Relaxed structures from a DFT study of an adlayer of atomic Cl on Ni-terminated δ-Ni2Si(100) (axes b < a < c)

They can include metastable forms and reference structures, such as a clean host or a free molecule. Learned potentials proposed many of the starting structures, and made any amorphous part.

A slab (Cl13Ni48Si24), relaxed in rev-vdW-DF2 with the first 32 atoms held:
85
Lattice="10.2355 0 0 -0.551 10.2207 0 0 0 22.5" pbc="T T F"
Ni 0.311 1.679 6
Ni 7.85 4.234 6
Ni 5.154 6.789 6
Ni 2.457 9.344 6
Ni 4.737 0.949 6.646
Ni 2.041 3.504 6.646
Ni 9.58 6.059 6.646
Ni 6.883 8.614 6.646
Si 9.008 0.055 6.872
Si 6.311 2.61 6.872
Si 3.615 5.165 6.872
Si 0.918 7.72 6.872
Si 2.542 1.332 7.232
Si -0.155 3.887 7.232
Si 7.384 6.443 7.232
Si 4.687 8.998 7.232
Ni 8.507 2.226 7.459
Ni 5.81 4.782 7.459
Ni 3.114 7.337 7.459
Ni 0.417 9.892 7.459
Ni 6.777 0.401 8.104
Ni 4.081 2.956 8.104
Ni 1.384 5.511 8.104
Ni 8.923 8.067 8.104
Ni 0.762 2.154 8.508
Ni 8.3 4.709 8.508
Ni 5.604 7.264 8.508
Ni 2.907 9.819 8.508
Ni 9.268 0.329 9.154
Ni 6.571 2.884 9.154
Ni 3.874 5.439 9.154
Ni 1.178 7.994 9.154
Si 4.998 1.22 9.288
Si 2.274 3.775 9.303
Si 9.823 6.31 9.333
Si 7.122 8.886 9.275
Si 3.354 7.597 9.714
Si 8.793 2.511 9.792
Si 6.043 5.056 9.76
Si 0.678 10.131 9.778
Ni 2.812 1.6 9.899
Ni 7.575 6.718 9.907
Ni 4.933 9.27 9.907
Ni 0.105 4.163 9.975
Ni 7.214 0.903 10.588
Ni 4.614 3.397 10.606
Ni 1.799 6 10.607
Ni 9.317 8.471 10.564
Ni 7.772 4.211 11.015
Ni 5.119 6.885 11.025
Ni 2.55 9.312 11.042
Ni 0.445 1.727 11.056
Ni 4.799 0.951 11.545
Ni 9.4 6.122 11.546
Ni 6.835 8.758 11.55
Ni 2.119 3.453 11.556
Si 9.056 0.062 11.751
Si 3.608 5.135 11.853
Si 0.814 7.578 12.026
Si 6.328 2.536 12.099
Si 2.609 1.171 12.221
Si 7.268 6.7 12.242
Ni 0.421 9.788 12.228
Ni 8.614 2.158 12.305
Si 4.659 9.055 12.282
Ni 5.765 4.841 12.378
Ni 3.024 7.222 12.498
Ni 4.01 2.954 12.983
Si 0.481 3.178 12.993
Ni 6.768 0.369 13.204
Cl 9.072 4.622 13.154
Ni 8.846 8.165 13.194
Ni 2.452 4.689 13.734
Cl 6.262 6.21 14.078
Cl 1.397 6.64 14.058
Cl 5.902 3.304 14.161
Cl 3.954 8.364 14.193
Cl 3.114 1.358 14.318
Cl 7.235 9.042 14.443
Cl 0.203 9.625 14.388
Cl 8.561 1.766 14.45
Cl 0.855 3.295 15.07
Cl 9.009 6.925 15.163
Cl 5.843 0.596 15.3
Cl 3.649 4.997 15.537

A slab (Cl14Ni48Si24), relaxed in rev-vdW-DF2 with the first 32 atoms held:
86
Lattice="10.2355 0 0 -0.551 10.2207 0 0 0 22.5" pbc="T T F"
Ni 0.311 1.679 6
Ni 7.85 4.234 6
Ni 5.154 6.789 6
Ni 2.457 9.344 6
Ni 4.737 0.949 6.646
Ni 2.041 3.504 6.646
Ni 9.58 6.059 6.646
Ni 6.883 8.614 6.646
Si 9.008 0.055 6.872
Si 6.311 2.61 6.872
Si 3.615 5.165 6.872
Si 0.918 7.72 6.872
Si 2.542 1.332 7.232
Si -0.155 3.887 7.232
Si 7.384 6.443 7.232
Si 4.687 8.998 7.232
Ni 8.507 2.226 7.459
Ni 5.81 4.782 7.459
Ni 3.114 7.337 7.459
Ni 0.417 9.892 7.459
Ni 6.777 0.401 8.104
Ni 4.081 2.956 8.104
Ni 1.384 5.511 8.104
Ni 8.923 8.067 8.104
Ni 0.762 2.154 8.508
Ni 8.3 4.709 8.508
Ni 5.604 7.264 8.508
Ni 2.907 9.819 8.508
Ni 9.268 0.329 9.154
Ni 6.571 2.884 9.154
Ni 3.874 5.439 9.154
Ni 1.178 7.994 9.154
Si 9.808 6.282 9.122
Si 4.996 1.222 9.368
Si 2.306 3.749 9.369
Si 7.127 8.918 9.386
Si 6.044 5.044 9.747
Si 3.37 7.614 9.681
Si 8.744 2.52 9.77
Si 0.72 10.136 9.79
Ni 2.813 1.575 9.932
Ni 7.61 6.751 9.884
Ni 4.933 9.268 9.938
Ni 0.133 4.157 10.047
Ni 4.549 3.295 10.636
Ni 1.89 5.976 10.628
Ni 9.3 8.636 10.621
Ni 7.15 0.868 10.674
Ni 0.321 1.667 10.942
Ni 7.964 4.454 10.893
Ni 5.096 6.898 11.015
Ni 2.563 9.273 11.13
Ni 9.626 6.276 11.318
Ni 2.18 3.435 11.634
Ni 4.743 0.894 11.683
Ni 6.939 8.611 11.699
Si 8.984 0.174 11.899
Si 3.668 5.121 11.923
Si 0.941 7.736 11.885
Ni 8.381 2.441 12.109
Ni 5.859 4.72 12.052
Si 7.52 6.443 12.205
Si 4.707 8.923 12.275
Ni 0.452 9.86 12.325
Si 6.147 2.461 12.403
Si 0.485 4.731 12.371
Ni 3.042 7.167 12.615
Si 3.063 0.566 13.028
Cl 1.252 1.931 13.002
Ni 9.113 7.8 13.199
Ni 6.678 0.21 13.251
Ni 4.198 3.388 13.413
Cl 9.084 4.005 13.552
Ni 2.186 4.84 13.841
Cl 6.504 5.708 13.937
Cl 8.752 1.121 13.988
Cl 7.23 8.592 14.105
Cl 4.263 8.061 14.246
Cl 1.578 6.856 14.275
Cl 0.165 9.371 14.491
Cl 6.033 2.779 14.592
Cl 3.28 0.834 15.048
Cl 9.086 6.645 15.172
Cl 3.907 4.706 15.263
Cl 1.066 3.737 15.481
Cl 6.247 0.069 15.597

A slab (Cl14Ni48Si24), relaxed in rev-vdW-DF2 with the first 32 atoms held:
86
Lattice="10.2355 0 0 -0.551 10.2207 0 0 0 22.5" pbc="T T F"
Ni 0.311 1.679 6
Ni 7.85 4.234 6
Ni 5.154 6.789 6
Ni 2.457 9.344 6
Ni 4.737 0.949 6.646
Ni 2.041 3.504 6.646
Ni 9.58 6.059 6.646
Ni 6.883 8.614 6.646
Si 9.008 0.055 6.872
Si 6.311 2.61 6.872
Si 3.615 5.165 6.872
Si 0.918 7.72 6.872
Si 2.542 1.332 7.232
Si -0.155 3.887 7.232
Si 7.384 6.443 7.232
Si 4.687 8.998 7.232
Ni 8.507 2.226 7.459
Ni 5.81 4.782 7.459
Ni 3.114 7.337 7.459
Ni 0.417 9.892 7.459
Ni 6.777 0.401 8.104
Ni 4.081 2.956 8.104
Ni 1.384 5.511 8.104
Ni 8.923 8.067 8.104
Ni 0.762 2.154 8.508
Ni 8.3 4.709 8.508
Ni 5.604 7.264 8.508
Ni 2.907 9.819 8.508
Ni 9.268 0.329 9.154
Ni 6.571 2.884 9.154
Ni 3.874 5.439 9.154
Ni 1.178 7.994 9.154
Si 9.816 6.29 9.203
Si 4.988 1.209 9.302
Si 7.119 8.897 9.319
Si 2.301 3.747 9.411
Si 3.36 7.635 9.677
Si 8.767 2.552 9.763
Si 6.062 5.039 9.753
Si 0.726 10.127 9.755
Ni 7.616 6.719 9.901
Ni 2.82 1.553 10.022
Ni 4.939 9.28 9.975
Ni 0.134 4.177 10.086
Ni 7.199 0.905 10.531
Ni 4.527 3.368 10.604
Ni 1.845 6.018 10.638
Ni 9.356 8.595 10.563
Ni 0.33 1.633 10.912
Ni 7.939 4.395 11.033
Ni 5.097 6.894 10.958
Ni 2.6 9.331 11.18
Ni 9.579 6.353 11.439
Ni 4.891 1.013 11.569
Ni 6.882 8.615 11.59
Ni 2.115 3.305 11.699
Si 8.978 0.026 11.757
Si 3.559 5.058 11.921
Si 0.959 7.775 11.963
Si 6.326 2.705 12.061
Ni 5.757 4.861 12.098
Ni 8.46 2.193 12.168
Si 7.45 6.562 12.276
Si 4.689 8.733 12.299
Si 0.444 4.721 12.386
Ni 0.43 9.874 12.385
Si 2.88 1.112 12.509
Ni 3.071 7.138 12.626
Cl 0.756 1.878 13.108
Ni 4.16 3.177 13.325
Ni 8.82 8.028 13.406
Cl 8.971 3.933 13.483
Cl 5.739 0.192 13.56
Ni 7.989 0.129 13.727
Ni 2.159 4.798 13.835
Cl 6.489 5.775 13.994
Cl 1.536 6.85 14.2
Cl 6.191 2.81 14.348
Cl 4.339 7.795 14.353
Cl 3.226 1.334 14.637
Cl 0.29 9.392 14.551
Cl 9.174 6.513 15.12
Cl 7.384 8.668 15.091
Cl 3.904 4.582 15.21
Cl 8.768 1.425 15.278
Cl 0.955 3.852 15.479

A slab (Cl14Ni48Si24), relaxed in rev-vdW-DF2 with the first 32 atoms held:
86
Lattice="10.2355 0 0 -0.551 10.2207 0 0 0 22.5" pbc="T T F"
Ni 0.311 1.679 6
Ni 7.85 4.234 6
Ni 5.154 6.789 6
Ni 2.457 9.344 6
Ni 4.737 0.949 6.646
Ni 2.041 3.504 6.646
Ni 9.58 6.059 6.646
Ni 6.883 8.614 6.646
Si 9.008 0.055 6.872
Si 6.311 2.61 6.872
Si 3.615 5.165 6.872
Si 0.918 7.72 6.872
Si 2.542 1.332 7.232
Si -0.155 3.887 7.232
Si 7.384 6.443 7.232
Si 4.687 8.998 7.232
Ni 8.507 2.226 7.459
Ni 5.81 4.782 7.459
Ni 3.114 7.337 7.459
Ni 0.417 9.892 7.459
Ni 6.777 0.401 8.104
Ni 4.081 2.956 8.104
Ni 1.384 5.511 8.104
Ni 8.923 8.067 8.104
Ni 0.762 2.154 8.508
Ni 8.3 4.709 8.508
Ni 5.604 7.264 8.508
Ni 2.907 9.819 8.508
Ni 9.268 0.329 9.154
Ni 6.571 2.884 9.154
Ni 3.874 5.439 9.154
Ni 1.178 7.994 9.154
Si 9.808 6.282 9.122
Si 4.996 1.223 9.369
Si 2.306 3.749 9.369
Si 7.126 8.918 9.386
Si 6.045 5.044 9.747
Si 3.371 7.615 9.68
Si 8.745 2.52 9.769
Si 0.721 10.136 9.79
Ni 2.813 1.575 9.932
Ni 7.61 6.751 9.884
Ni 4.933 9.27 9.939
Ni 0.133 4.157 10.047
Ni 4.549 3.296 10.635
Ni 1.89 5.976 10.628
Ni 9.301 8.635 10.62
Ni 7.151 0.869 10.674
Ni 0.323 1.667 10.942
Ni 7.963 4.453 10.895
Ni 5.095 6.899 11.014
Ni 2.565 9.274 11.131
Ni 9.626 6.275 11.318
Ni 2.181 3.432 11.633
Ni 4.743 0.899 11.686
Ni 6.939 8.611 11.698
Si 8.985 0.173 11.898
Si 3.666 5.12 11.925
Si 0.941 7.735 11.884
Ni 8.386 2.439 12.109
Ni 5.857 4.722 12.052
Si 7.52 6.443 12.206
Si 4.708 8.925 12.275
Ni 0.452 9.859 12.325
Si 6.153 2.465 12.401
Si 0.487 4.73 12.371
Ni 3.042 7.167 12.615
Si 3.064 0.559 13.03
Cl 1.255 1.929 13.002
Ni 6.68 0.212 13.25
Ni 9.115 7.8 13.199
Ni 4.2 3.382 13.411
Cl 9.083 4.006 13.549
Ni 2.187 4.835 13.841
Cl 6.503 5.709 13.937
Cl 8.755 1.121 13.99
Cl 7.232 8.593 14.105
Cl 4.264 8.062 14.246
Cl 1.58 6.852 14.277
Cl 0.166 9.369 14.491
Cl 6.04 2.778 14.59
Cl 3.282 0.834 15.049
Cl 9.086 6.644 15.171
Cl 3.909 4.701 15.261
Cl 1.064 3.737 15.48
Cl 6.248 0.067 15.597

A slab (Cl14Ni48Si24), relaxed in rev-vdW-DF2 with the first 32 atoms held:
86
Lattice="10.2355 0 0 -0.551 10.2207 0 0 0 22.5" pbc="T T F"
Ni 0.311 1.679 6
Ni 7.85 4.234 6
Ni 5.154 6.789 6
Ni 2.457 9.344 6
Ni 4.737 0.949 6.646
Ni 2.041 3.504 6.646
Ni 9.58 6.059 6.646
Ni 6.883 8.614 6.646
Si 9.008 0.055 6.872
Si 6.311 2.61 6.872
Si 3.615 5.165 6.872
Si 0.918 7.72 6.872
Si 2.542 1.332 7.232
Si -0.155 3.887 7.232
Si 7.384 6.443 7.232
Si 4.687 8.998 7.232
Ni 8.507 2.226 7.459
Ni 5.81 4.782 7.459
Ni 3.114 7.337 7.459
Ni 0.417 9.892 7.459
Ni 6.777 0.401 8.104
Ni 4.081 2.956 8.104
Ni 1.384 5.511 8.104
Ni 8.923 8.067 8.104
Ni 0.762 2.154 8.508
Ni 8.3 4.709 8.508
Ni 5.604 7.264 8.508
Ni 2.907 9.819 8.508
Ni 9.268 0.329 9.154
Ni 6.571 2.884 9.154
Ni 3.874 5.439 9.154
Ni 1.178 7.994 9.154
Si 9.807 6.282 9.121
Si 4.995 1.223 9.368
Si 2.305 3.749 9.367
Si 7.126 8.918 9.386
Si 6.044 5.043 9.748
Si 3.371 7.614 9.68
Si 8.744 2.521 9.77
Si 0.72 10.136 9.789
Ni 2.813 1.575 9.932
Ni 7.61 6.752 9.883
Ni 4.932 9.269 9.939
Ni 0.134 4.158 10.048
Ni 4.549 3.295 10.637
Ni 1.891 5.975 10.628
Ni 9.3 8.636 10.62
Ni 7.151 0.868 10.674
Ni 0.32 1.666 10.941
Ni 7.964 4.454 10.894
Ni 5.097 6.897 11.015
Ni 2.562 9.274 11.129
Ni 9.626 6.276 11.317
Ni 2.18 3.439 11.631
Ni 4.743 0.897 11.684
Ni 6.938 8.612 11.7
Si 8.984 0.175 11.898
Si 3.669 5.123 11.926
Si 0.941 7.735 11.883
Ni 8.38 2.441 12.11
Ni 5.859 4.719 12.055
Si 7.519 6.444 12.205
Si 4.706 8.925 12.275
Ni 0.45 9.859 12.324
Si 6.147 2.461 12.409
Si 0.486 4.733 12.372
Ni 3.042 7.169 12.614
Si 3.061 0.561 13.025
Cl 1.254 1.932 12.997
Ni 9.115 7.802 13.198
Ni 6.678 0.214 13.251
Ni 4.198 3.388 13.417
Cl 9.083 4.006 13.55
Ni 2.187 4.841 13.842
Cl 6.506 5.71 13.937
Cl 8.754 1.122 13.989
Cl 7.231 8.594 14.102
Cl 4.265 8.063 14.247
Cl 1.58 6.858 14.276
Cl 0.168 9.374 14.492
Cl 6.037 2.786 14.598
Cl 3.285 0.838 15.043
Cl 9.09 6.646 15.17
Cl 3.908 4.712 15.266
Cl 1.068 3.733 15.478
Cl 6.248 0.072 15.595
